Relaxed crystal structures

CsZn4(BO3)3 (P2/c), relaxed in r2SCAN:
{"group": "P2/c", "cell": {"a": 6.862, "b": 5.014, "c": 12.95, "beta": 92.53}, "sites": [["Cs", "2e", 0, 0.2403, 0.25], ["Zn", "4g", 0.2121, 0.3333, 0.5609], ["Zn", "4g", 0.4866, 0.1468, 0.1263], ["B", "2f", 0.5, 0.6516, 0.25], ["B", "4g", 0.193, 0.1532, 0.958], ["O", "2f", 0.5, 0.3751, 0.25], ["O", "4g", 0.0438, 0.2477, 0.8981], ["O", "4g", 0.2712, 0.1018, 0.4426], ["O", "4g", 0.2767, 0.298, 0.0399], ["O", "4g", 0.4056, 0.2108, 0.6707]]}

Zn2As2O7 (P21/c), relaxed in r2SCAN:
{"group": "P2_1/c", "cell": {"a": 7.181, "b": 8.494, "c": 9.575, "beta": 113.92}, "sites": [["Zn", "4e", 0.6969, 0.0609, 0.8249], ["Zn", "4e", 0.7665, 0.4337, 0.8856], ["As", "4e", 0.9525, 0.7608, 0.27], ["As", "4e", 0.5229, 0.7714, 0.9646], ["O", "4e", 0.7578, 0.8268, 0.1014], ["O", "4e", 0.1481, 0.7531, 0.2164], ["O", "4e", 0.3592, 0.7608, 0.0498], ["O", "4e", -0.019, 0.909, 0.3929], ["O", "4e", 0.9036, 0.5904, 0.3305], ["O", "4e", 0.482, 0.9226, 0.8433], ["O", "4e", 0.5448, 0.5982, 0.8874]]}

LiZnAsO4 (R3), relaxed in r2SCAN:
{"group": "R3", "cell": {"a": 14.057, "c": 9.365}, "sites": [["As", "9b", 0.1971, 0.9833, 0.75], ["As", "9b", 0.8037, 0.0166, 0.2497], ["Zn", "9b", 0.1927, 0.9788, 0.4147], ["Li", "9b", 0.1906, 0.9825, 0.0837], ["Li", "9b", 0.809, 0.0219, 0.5825], ["Zn", "9b", 0.8082, 0.0195, 0.9137], ["O", "9b", 0.2168, 0.1125, 0.7481], ["O", "9b", 0.7877, 0.8892, 0.248], ["O", "9b", 0.3223, 0.9945, 0.7496], ["O", "9b", 0.6766, 0.0009, 0.2525], ["O", "9b", 0.127, 0.9198, 0.8992], ["O", "9b", 0.8718, 0.082, 0.0995], ["O", "9b", 0.1265, 0.9162, 0.6015], ["O", "9b", 0.8743, 0.084, 0.3974]]}

LiZnVO4 (R3), relaxed in r2SCAN:
{"group": "R3", "cell": {"a": 14.146, "c": 9.419}, "sites": [["V", "9b", 0.1954, 0.983, 0.75], ["V", "9b", 0.8038, 0.0143, 0.2499], ["Zn", "9b", 0.1958, 0.982, 0.4165], ["Li", "9b", 0.1909, 0.9829, 0.0833], ["Li", "9b", 0.8089, 0.0208, 0.5823], ["Zn", "9b", 0.8058, 0.0195, 0.9146], ["O", "9b", 0.2141, 0.1126, 0.7509], ["O", "9b", 0.7861, 0.8854, 0.2515], ["O", "9b", 0.322, 0.9951, 0.7508], ["O", "9b", 0.6764, 0.0003, 0.2504], ["O", "9b", 0.1253, 0.9166, 0.8995], ["O", "9b", 0.8717, 0.0791, 0.0974], ["O", "9b", 0.127, 0.9168, 0.5978], ["O", "9b", 0.8748, 0.0842, 0.3979]]}

Li6Zn6SbO4(AsO4)5 (P1), relaxed in r2SCAN:
{"group": "P1", "cell": {"a": 8.748, "b": 8.763, "c": 8.731, "alpha": 107.79, "beta": 107.97, "gamma": 107.76}, "sites": [["Sb", "1a", 0.0513, 0.4668, 0.2291], ["As", "1a", 0.4621, 0.2324, 0.0539], ["As", "1a", 0.2342, 0.055, 0.4635], ["As", "1a", 0.9484, 0.5362, 0.7707], ["As", "1a", 0.533, 0.7666, 0.943], ["As", "1a", 0.7672, 0.9461, 0.5346], ["Zn", "1a", 0.6085, 0.2019, 0.4377], ["Zn", "1a", 0.2035, 0.4338, 0.6127], ["Zn", "1a", 0.4438, 0.6093, 0.1972], ["Zn", "1a", 0.714, 0.1168, 0.8872], ["Zn", "1a", 0.1259, 0.8941, 0.7205], ["Zn", "1a", 0.8896, 0.7321, 0.125], ["Li", "1a", 0.2747, 0.8756, 0.1032], ["Li", "1a", 0.8728, 0.1004, 0.2764], ["Li", "1a", 0.1012, 0.2693, 0.8684], ["Li", "1a", 0.396, 0.7987, 0.5611], ["Li", "1a", 0.7906, 0.5627, 0.3978], ["Li", "1a", 0.5635, 0.3915, 0.7983], ["O", "1a", 0.0321, 0.3442, 0.3695], ["O", "1a", 0.9127, 0.5896, 0.2534], ["O", "1a", 0.9601, 0.2918, 0.9946], ["O", "1a", 0.2928, 0.6227, 0.3192], ["O", "1a", 0.351, 0.359, 0.0357], ["O", "1a", 0.3603, 0.0396, 0.3517], ["O", "1a", 0.5763, 0.2489, 0.9303], ["O", "1a", 0.2499, 0.9273, 0.5735], ["O", "1a", 0.3085, 0.0187, 0.9713], ["O", "1a", 0.0213, 0.9781, 0.3097], ["O", "1a", 0.6056, 0.312, 0.2719], ["O", "1a", 0.3155, 0.2704, 0.6118], ["O", "1a", 0.9648, 0.6482, 0.6439], ["O", "1a", 0.6411, 0.6368, 0.9595], ["O", "1a", 0.6361, 0.9596, 0.6412], ["O", "1a", 0.0744, 0.4249, 0.7588], ["O", "1a", 0.4208, 0.7546, 0.0683], ["O", "1a", 0.7522, 0.0705, 0.4216], ["O", "1a", 0.0262, 0.684, 0.9864], ["O", "1a", 0.6888, 0.9776, 0.0242], ["O", "1a", 0.9803, 0.0244, 0.6862], ["O", "1a", 0.7299, 0.3919, 0.686], ["O", "1a", 0.3873, 0.6849, 0.725], ["O", "1a", 0.6892, 0.7305, 0.3891]]}

CdZn3As4O14 (P21), relaxed in r2SCAN:
{"group": "P2_1", "cell": {"a": 7.291, "b": 8.695, "c": 9.554, "beta": 112.97}, "sites": [["Zn", "2a", 0.6958, 0.0609, 0.5711], ["Zn", "2a", 0.3123, 0.9378, 0.9419], ["Cd", "2a", 0.7673, 0.4404, 0.6482], ["Zn", "2a", 0.2384, 0.5755, 0.8689], ["As", "2a", 0.9388, 0.7626, 0.01], ["As", "2a", 0.0501, 0.2422, 0.4834], ["As", "2a", 0.5191, 0.779, 0.7151], ["As", "2a", 0.4675, 0.2201, 0.7825], ["O", "2a", 0.7598, 0.8264, 0.8378], ["O", "2a", 0.2394, 0.162, 0.6457], ["O", "2a", 0.1445, 0.7575, 0.9702], ["O", "2a", 0.8551, 0.2425, 0.5343], ["O", "2a", 0.3681, 0.7688, 0.8105], ["O", "2a", 0.634, 0.2244, 0.7011], ["O", "2a", 0.9512, 0.9043, 0.1327], ["O", "2a", 0.0118, 0.1166, 0.3418], ["O", "2a", 0.8837, 0.592, 0.0588], ["O", "2a", 0.1129, 0.4162, 0.4496], ["O", "2a", 0.4833, 0.926, 0.5953], ["O", "2a", 0.5145, 0.0781, 0.9117], ["O", "2a", 0.5273, 0.6083, 0.6366], ["O", "2a", 0.4511, 0.3941, 0.8546]]}

Li6Zn6V5SbO24 (P1), relaxed in r2SCAN:
{"group": "P1", "cell": {"a": 8.79, "b": 8.817, "c": 8.767, "alpha": 107.77, "beta": 107.94, "gamma": 107.85}, "sites": [["Sb", "1a", 0.051, 0.4649, 0.2306], ["V", "1a", 0.459, 0.2339, 0.0542], ["V", "1a", 0.2364, 0.0551, 0.4617], ["V", "1a", 0.9474, 0.5357, 0.7709], ["V", "1a", 0.5356, 0.7669, 0.9413], ["V", "1a", 0.7663, 0.9435, 0.5347], ["Zn", "1a", 0.6131, 0.2024, 0.436], ["Zn", "1a", 0.2064, 0.4342, 0.6132], ["Zn", "1a", 0.4386, 0.6112, 0.1968], ["Zn", "1a", 0.714, 0.1218, 0.8883], ["Zn", "1a", 0.1279, 0.894, 0.7198], ["Zn", "1a", 0.8915, 0.7282, 0.1274], ["Li", "1a", 0.2749, 0.8742, 0.1027], ["Li", "1a", 0.873, 0.0982, 0.2743], ["Li", "1a", 0.1006, 0.2693, 0.8664], ["Li", "1a", 0.3949, 0.7989, 0.5625], ["Li", "1a", 0.7884, 0.5626, 0.3982], ["Li", "1a", 0.5638, 0.3906, 0.7966], ["O", "1a", 0.0333, 0.3421, 0.37], ["O", "1a", 0.9111, 0.5851, 0.2542], ["O", "1a", 0.9611, 0.2936, 0.9954], ["O", "1a", 0.2906, 0.623, 0.3209], ["O", "1a", 0.3503, 0.3641, 0.0367], ["O", "1a", 0.367, 0.0402, 0.3533], ["O", "1a", 0.5736, 0.2475, 0.9283], ["O", "1a", 0.249, 0.9264, 0.5736], ["O", "1a", 0.3035, 0.0185, 0.9698], ["O", "1a", 0.021, 0.9735, 0.3048], ["O", "1a", 0.6043, 0.3123, 0.2735], ["O", "1a", 0.3155, 0.2719, 0.6104], ["O", "1a", 0.9652, 0.6523, 0.6469], ["O", "1a", 0.6474, 0.639, 0.959], ["O", "1a", 0.638, 0.9613, 0.6462], ["O", "1a", 0.0751, 0.4251, 0.755], ["O", "1a", 0.4231, 0.7546, 0.0686], ["O", "1a", 0.7525, 0.0701, 0.4216], ["O", "1a", 0.0265, 0.6819, 0.9901], ["O", "1a", 0.6882, 0.9814, 0.0223], ["O", "1a", 0.9821, 0.0217, 0.6856], ["O", "1a", 0.7273, 0.3862, 0.6821], ["O", "1a", 0.385, 0.6815, 0.7216], ["O", "1a", 0.6817, 0.7255, 0.3851]]}

SrZn2(AsO4)2 (P21/c), relaxed in r2SCAN:
{"group": "P2_1/a", "cell": {"a": 9.278, "b": 9.753, "c": 8.597, "beta": 92.07}, "sites": [["Sr", "4e", 0.3851, 0.0835, 0.2514], ["As", "4e", 0.0621, 0.2034, 0.9502], ["As", "4e", 0.2488, 0.4175, 0.4403], ["Zn", "4e", 0.2783, 0.4265, 0.0722], ["Zn", "4e", 0.0485, 0.1851, 0.5769], ["O", "4e", 0.1975, 0.1037, 1.0254], ["O", "4e", 0.1186, 0.3669, 0.9281], ["O", "4e", 0.4322, 0.2943, 0.0834], ["O", "4e", 0.1882, 0.0649, 0.4806], ["O", "4e", 0.1149, 0.3746, 0.5603], ["O", "4e", 0.3811, 0.3, 0.4306], ["O", "4e", 0.0003, 0.1322, 0.7831], ["O", "4e", 0.1676, 0.4338, 0.2616]]}

NaLi5Zn6V5SbO24 (P1), relaxed in PBEsol:
{"group": "P1", "cell": {"a": 8.807, "b": 8.941, "c": 8.801, "alpha": 107.85, "beta": 107.29, "gamma": 108.12}, "sites": [["Sb", "1a", 0.0498, 0.4679, 0.2283], ["V", "1a", 0.4516, 0.2306, 0.0528], ["V", "1a", 0.2342, 0.0546, 0.4601], ["V", "1a", 0.9612, 0.5353, 0.785], ["V", "1a", 0.5396, 0.7638, 0.9369], ["V", "1a", 0.7617, 0.954, 0.5363], ["Zn", "1a", 0.6124, 0.2007, 0.4438], ["Zn", "1a", 0.2081, 0.4342, 0.609], ["Zn", "1a", 0.4291, 0.6125, 0.1878], ["Zn", "1a", 0.7127, 0.125, 0.8936], ["Zn", "1a", 0.1286, 0.9044, 0.7228], ["Zn", "1a", 0.894, 0.7286, 0.1313], ["Li", "1a", 0.2768, 0.8749, 0.1023], ["Li", "1a", 0.8749, 0.1008, 0.2715], ["Li", "1a", 0.101, 0.2654, 0.8676], ["Li", "1a", 0.3934, 0.8019, 0.5623], ["Na", "1a", 0.776, 0.5624, 0.4269], ["Li", "1a", 0.5656, 0.3906, 0.7978], ["O", "1a", 0.0327, 0.3472, 0.3704], ["O", "1a", 0.9078, 0.584, 0.2527], ["O", "1a", 0.9594, 0.2923, 0.9956], ["O", "1a", 0.2903, 0.6251, 0.3215], ["O", "1a", 0.3513, 0.3673, 0.0433], ["O", "1a", 0.3676, 0.0373, 0.3551], ["O", "1a", 0.5682, 0.2442, 0.9272], ["O", "1a", 0.2439, 0.9274, 0.5718], ["O", "1a", 0.2928, 0.0203, 0.9694], ["O", "1a", 0.0215, 0.973, 0.3014], ["O", "1a", 0.5866, 0.2871, 0.2644], ["O", "1a", 0.3134, 0.2697, 0.6057], ["O", "1a", 0.9993, 0.6697, 0.6859], ["O", "1a", 0.6536, 0.6407, 0.9601], ["O", "1a", 0.6343, 0.9754, 0.6488], ["O", "1a", 0.0824, 0.4211, 0.7574], ["O", "1a", 0.4218, 0.7532, 0.0604], ["O", "1a", 0.7604, 0.0827, 0.427], ["O", "1a", 0.0349, 0.6677, 1.0059], ["O", "1a", 0.6889, 0.9766, 0.0165], ["O", "1a", 0.9742, 0.0178, 0.6833], ["O", "1a", 0.7351, 0.3955, 0.6804], ["O", "1a", 0.3934, 0.6756, 0.7175], ["O", "1a", 0.6659, 0.7417, 0.3826]]}

Li6Zn6V5SbO24 (P1), relaxed in PBEsol:
{"group": "P1", "cell": {"a": 8.801, "b": 8.82, "c": 8.765, "alpha": 107.72, "beta": 107.99, "gamma": 107.89}, "sites": [["Sb", "1a", 0.0506, 0.4658, 0.2295], ["V", "1a", 0.4587, 0.2333, 0.0544], ["V", "1a", 0.2361, 0.0556, 0.4615], ["V", "1a", 0.9479, 0.536, 0.7707], ["V", "1a", 0.5367, 0.7661, 0.941], ["V", "1a", 0.7651, 0.943, 0.5356], ["Zn", "1a", 0.6133, 0.2022, 0.4365], ["Zn", "1a", 0.2069, 0.4353, 0.6124], ["Zn", "1a", 0.4385, 0.6104, 0.197], ["Zn", "1a", 0.714, 0.1223, 0.89], ["Zn", "1a", 0.1277, 0.8955, 0.7203], ["Zn", "1a", 0.8932, 0.7288, 0.127], ["Li", "1a", 0.2763, 0.8729, 0.1036], ["Li", "1a", 0.8721, 0.0981, 0.2745], ["Li", "1a", 0.1013, 0.2699, 0.8651], ["Li", "1a", 0.3946, 0.8004, 0.5633], ["Li", "1a", 0.788, 0.5623, 0.3992], ["Li", "1a", 0.564, 0.3904, 0.7966], ["O", "1a", 0.0327, 0.3423, 0.3697], ["O", "1a", 0.9094, 0.5854, 0.2539], ["O", "1a", 0.9605, 0.293, 0.9935], ["O", "1a", 0.2912, 0.6253, 0.3209], ["O", "1a", 0.3507, 0.3641, 0.0373], ["O", "1a", 0.3677, 0.0408, 0.3543], ["O", "1a", 0.573, 0.2467, 0.928], ["O", "1a", 0.2478, 0.9267, 0.5736], ["O", "1a", 0.3026, 0.0182, 0.9699], ["O", "1a", 0.0212, 0.9737, 0.3033], ["O", "1a", 0.6041, 0.3111, 0.2735], ["O", "1a", 0.3145, 0.2722, 0.61], ["O", "1a", 0.9657, 0.6545, 0.6484], ["O", "1a", 0.6499, 0.6396, 0.9585], ["O", "1a", 0.6383, 0.9617, 0.6485], ["O", "1a", 0.0751, 0.4252, 0.7529], ["O", "1a", 0.4236, 0.7525, 0.0678], ["O", "1a", 0.7508, 0.0689, 0.4216], ["O", "1a", 0.0277, 0.6806, 0.9909], ["O", "1a", 0.6878, 0.9813, 0.0226], ["O", "1a", 0.9813, 0.0215, 0.6855], ["O", "1a", 0.7276, 0.387, 0.6811], ["O", "1a", 0.3865, 0.6806, 0.721], ["O", "1a", 0.6798, 0.7244, 0.3868]]}

Li6CdZn5V5SbO24 (P1), relaxed in PBEsol:
{"group": "P1", "cell": {"a": 8.837, "b": 8.881, "c": 8.794, "alpha": 108.09, "beta": 107.47, "gamma": 107.92}, "sites": [["Sb", "1a", 0.0553, 0.4608, 0.2311], ["V", "1a", 0.4585, 0.2333, 0.0546], ["V", "1a", 0.2409, 0.0653, 0.4684], ["V", "1a", 0.9502, 0.5337, 0.7685], ["V", "1a", 0.5241, 0.7664, 0.9336], ["V", "1a", 0.7648, 0.9423, 0.534], ["Zn", "1a", 0.6115, 0.2023, 0.4377], ["Zn", "1a", 0.2116, 0.4381, 0.6134], ["Zn", "1a", 0.4385, 0.6121, 0.1945], ["Zn", "1a", 0.7159, 0.12, 0.8913], ["Zn", "1a", 0.1263, 0.8934, 0.7186], ["Cd", "1a", 0.8772, 0.7294, 0.1312], ["Li", "1a", 0.2751, 0.8762, 0.1036], ["Li", "1a", 0.869, 0.1034, 0.2774], ["Li", "1a", 0.1025, 0.269, 0.8629], ["Li", "1a", 0.391, 0.8051, 0.56], ["Li", "1a", 0.7848, 0.5585, 0.4038], ["Li", "1a", 0.5645, 0.3836, 0.7937], ["O", "1a", 0.0431, 0.3374, 0.3697], ["O", "1a", 0.9137, 0.5748, 0.2673], ["O", "1a", 0.9616, 0.2903, 0.9934], ["O", "1a", 0.2922, 0.6248, 0.3199], ["O", "1a", 0.3534, 0.3654, 0.0383], ["O", "1a", 0.3665, 0.0438, 0.3545], ["O", "1a", 0.5765, 0.2463, 0.9312], ["O", "1a", 0.2489, 0.9341, 0.5764], ["O", "1a", 0.3013, 0.0197, 0.9679], ["O", "1a", 0.029, 0.9972, 0.322], ["O", "1a", 0.5996, 0.308, 0.273], ["O", "1a", 0.3241, 0.2814, 0.6176], ["O", "1a", 0.9664, 0.6539, 0.6489], ["O", "1a", 0.6182, 0.6243, 0.9307], ["O", "1a", 0.6387, 0.9581, 0.6483], ["O", "1a", 0.075, 0.4213, 0.7486], ["O", "1a", 0.4209, 0.7558, 0.0692], ["O", "1a", 0.7495, 0.0702, 0.4244], ["O", "1a", 0.0335, 0.6772, 0.9873], ["O", "1a", 0.6872, 0.9772, 0.0208], ["O", "1a", 0.9786, 0.0184, 0.6825], ["O", "1a", 0.7304, 0.3865, 0.6821], ["O", "1a", 0.3714, 0.6902, 0.7188], ["O", "1a", 0.6821, 0.7259, 0.3791]]}

CdZn7As8O28 (P1), relaxed in PBEsol:
{"group": "P1", "cell": {"a": 7.221, "b": 8.539, "c": 9.598, "alpha": 89.99, "beta": 117.26, "gamma": 90.1}, "sites": [["Cd", "1a", 0.7513, 0.0432, 0.874], ["Zn", "1a", 0.2692, 0.553, 0.6419], ["Zn", "1a", 0.2659, 0.9389, 0.1354], ["Zn", "1a", 0.7521, 0.4413, 0.3795], ["Zn", "1a", 0.7574, 0.4417, 0.8785], ["Zn", "1a", 0.2335, 0.9381, 0.6162], ["Zn", "1a", 0.2444, 0.5565, 0.1218], ["Zn", "1a", 0.7521, 0.0593, 0.3793], ["As", "1a", 0.9803, 0.7556, 0.279], ["As", "1a", 0.0135, 0.2608, 0.2111], ["As", "1a", 0.0249, 0.2519, 0.7077], ["As", "1a", 0.9838, 0.7516, 0.7909], ["As", "1a", 0.5215, 0.7537, 0.9616], ["As", "1a", 0.4736, 0.2594, 0.5354], ["As", "1a", 0.4849, 0.2501, 0.0429], ["As", "1a", 0.5182, 0.7525, 0.4708], ["O", "1a", 0.7802, 0.7991, 0.0881], ["O", "1a", 0.2468, 0.3172, 0.3759], ["O", "1a", 0.2843, 0.2527, 0.8519], ["O", "1a", 0.7232, 0.7882, 0.6621], ["O", "1a", 0.1729, 0.7474, 0.222], ["O", "1a", 0.8525, 0.2514, 0.2969], ["O", "1a", 0.8733, 0.2553, 0.7985], ["O", "1a", 0.1245, 0.7402, 0.6919], ["O", "1a", 0.3817, 0.7417, 0.0612], ["O", "1a", 0.6532, 0.2516, 0.4674], ["O", "1a", 0.6791, 0.253, 0.9882], ["O", "1a", 0.3295, 0.7423, 0.5314], ["O", "1a", 0.9807, 0.9174, 0.3813], ["O", "1a", 0.0061, 0.4234, 0.1061], ["O", "1a", 0.0076, 0.082, 0.6114], ["O", "1a", 0.9909, 0.5839, 0.8855], ["O", "1a", 0.9435, 0.588, 0.3501], ["O", "1a", 0.0505, 0.0918, 0.1378], ["O", "1a", 0.0233, 0.416, 0.6067], ["O", "1a", 1.0311, 0.9149, 0.9024], ["O", "1a", 0.4711, 0.9148, 0.847], ["O", "1a", 0.5043, 0.4158, 0.6536], ["O", "1a", 0.487, 0.0822, 0.1363], ["O", "1a", 0.5436, 0.5852, 0.391], ["O", "1a", 0.5209, 0.5839, 0.871], ["O", "1a", 0.455, 0.0895, 0.6165], ["O", "1a", 0.4722, 0.4112, 0.14], ["O", "1a", 0.5237, 0.9159, 0.3724]]}

Zn2As2O7 (C2/c), relaxed in r2SCAN:
{"group": "C2/c", "cell": {"a": 7.062, "b": 8.387, "c": 9.682, "beta": 108.44}, "sites": [["Zn", "8f", 0.965, 0.3152, 0.5166], ["As", "8f", 0.2085, 0.0031, 0.2042], ["O", "4e", 0, 0.0648, 0.25], ["O", "8f", 0.3941, -0.0125, 0.3635], ["O", "8f", 0.2472, 0.1647, 0.1136], ["O", "8f", 0.1722, 0.8409, 0.1022]]}

Zn2As2O7 (C2/c), relaxed in r2SCAN:
{"group": "I2/c", "cell": {"a": 20.787, "b": 8.422, "c": 9.659, "beta": 107.18}, "sites": [["Zn", "8f", 0.9843, 0.3147, 0.5219], ["Zn", "8f", 0.164, 0.8152, 0.4988], ["Zn", "8f", 0.1845, 0.1864, 0.4768], ["As", "8f", 0.0684, 0.0169, 0.2004], ["As", "8f", 0.2409, 0.5185, 0.2018], ["As", "8f", 0.0984, 0.5016, 0.2849], ["O", "4e", 0, 0.0942, 0.25], ["O", "8f", 0.1603, 0.5614, 0.2069], ["O", "8f", 0.1306, 1.0014, 0.3577], ["O", "8f", 0.0861, 0.1665, 0.1021], ["O", "8f", 0.0517, 0.8474, 0.1104], ["O", "8f", 0.293, 0.5084, 0.3714], ["O", "8f", 0.0314, 0.4876, 0.1358], ["O", "8f", 0.2557, 0.6737, 0.1074], ["O", "8f", 0.0925, 0.6597, 0.3868], ["O", "8f", 0.2373, 0.3455, 0.1129], ["O", "8f", 0.1158, 0.3389, 0.3829]]}

Zn2As2O7 (P21/c), relaxed in r2SCAN:
{"group": "P2_1/c", "cell": {"a": 6.75, "b": 8.25, "c": 9.369, "beta": 103.28}, "sites": [["Zn", "4e", 0.1527, 0.1197, 0.4704], ["Zn", "4e", 0.2988, 0.3921, 0.689], ["As", "4e", 0.3461, 0.7512, 0.5426], ["As", "4e", 0.179, 0.0225, 0.8208], ["O", "4e", 0.6239, 0.1222, 0.1078], ["O", "4e", 0.438, 0.1401, 0.4063], ["O", "4e", 0.1602, 0.3665, 0.4677], ["O", "4e", 0.2605, 0.369, 0.1942], ["O", "4e", 0.6909, 0.373, 0.3281], ["O", "4e", 0.0231, 0.0939, 0.2488], ["O", "4e", 0.8531, 0.3745, 0.0165]]}
